Relaxed surfaces of Hf6N5 (C2/m)

Miller indices refer to the conventional cell with roughly a = 5.5 Å, b = 9.6 Å, c = 5.5 Å, beta = 109.5°. A slab's termination, or an adsorbate's site, needn't be the most stable one. Unless it was free, the lattice is the bulk crystal's, which may come from another functional.

A (131) slab (24 Hf and 20 N atoms), relaxed in RPBE:
44
Lattice="7.2209 0 0 2.8915 8.6882 0 0 0 21.9256" pbc="T T F"
N 2.877 1.454 7.446
N 5.78 2.915 7.434
N 7.224 7.218 7.444
N 2.925 8.668 7.437
N 1.449 4.35 7.5
Hf 3.598 3.493 7.638
Hf 6.569 5.034 7.62
Hf 9.306 6.601 7.633
Hf 5.074 0.725 7.66
Hf 7.889 2.148 7.654
Hf 5.134 8.062 7.655
N 0.747 2.178 9.78
N 3.609 3.634 9.777
Hf 1.467 4.349 9.803
N 6.501 5.057 9.762
N 2.181 6.507 9.777
N 5.018 7.958 9.804
Hf 7.204 0.001 9.86
Hf 2.901 1.448 9.871
Hf 5.765 2.906 9.862
Hf 4.322 5.786 9.893
Hf 7.229 7.22 9.857
Hf 5.074 7.972 12.033
Hf 5.037 0.721 12.122
N 2.895 1.436 12.149
Hf 0.739 2.164 12.064
N 5.757 2.892 12.146
Hf 3.603 3.622 12.054
Hf 6.521 5.069 12.065
N 4.377 5.8 12.122
Hf 9.388 6.539 12.069
N 7.215 7.252 12.149
N 7.224 0.013 12.164
Hf 7.156 0.036 14.306
Hf 2.906 1.577 14.287
Hf 5.836 2.922 14.272
Hf 8.651 4.345 14.266
Hf 4.262 5.696 14.27
Hf 7.31 7.158 14.292
N 5.055 0.72 14.425
N 0.724 2.155 14.491
N 3.627 3.616 14.48
N 6.47 5.09 14.489
N 9.393 6.54 14.482

A (131) slab with CO added as an adsorbate (1 C, 24 Hf, 20 N and 1 O atoms), relaxed in RPBE with the first 22 atoms held:
46
Lattice="7.2209 0 0 2.8915 8.6882 0 0 0 21.9256" pbc="T T F"
N 2.877 1.454 6.196
N 5.78 2.915 6.184
N 7.224 7.218 6.194
N 2.925 8.668 6.187
N 1.449 4.35 6.25
Hf 5.074 0.725 6.41
Hf 7.889 2.148 6.404
Hf 3.598 3.493 6.388
Hf 6.569 5.034 6.37
Hf 9.306 6.601 6.383
Hf 5.134 8.062 6.405
N 0.747 2.178 8.53
N 3.609 3.634 8.527
N 6.501 5.057 8.512
N 2.181 6.507 8.527
Hf 7.204 0.001 8.61
Hf 2.901 1.448 8.621
Hf 5.765 2.906 8.612
Hf 1.467 4.349 8.553
Hf 4.322 5.786 8.643
Hf 7.229 7.22 8.607
N 5.018 7.958 8.554
Hf 0.729 2.177 10.807
Hf 3.625 3.615 10.799
Hf 6.51 5.063 10.812
Hf 9.374 6.538 10.8
N 0.013 0.016 10.933
Hf 5.056 0.722 10.852
N 2.883 1.423 10.896
N 5.763 2.887 10.902
N 4.365 5.785 10.899
N 7.205 7.249 10.891
Hf 5.048 7.95 10.869
Hf 2.928 1.521 13.017
Hf 5.827 2.93 13.025
Hf 8.654 4.344 12.994
Hf 7.281 7.207 13.012
N 5.108 0.756 13.144
Hf 4.293 5.777 13.087
N 9.34 6.471 13.115
Hf 2.898 8.68 13.109
N 0.727 2.18 13.22
N 3.648 3.641 13.216
N 6.498 5.075 13.226
C 5.158 8.029 13.325
O 4.259 7.537 14.393
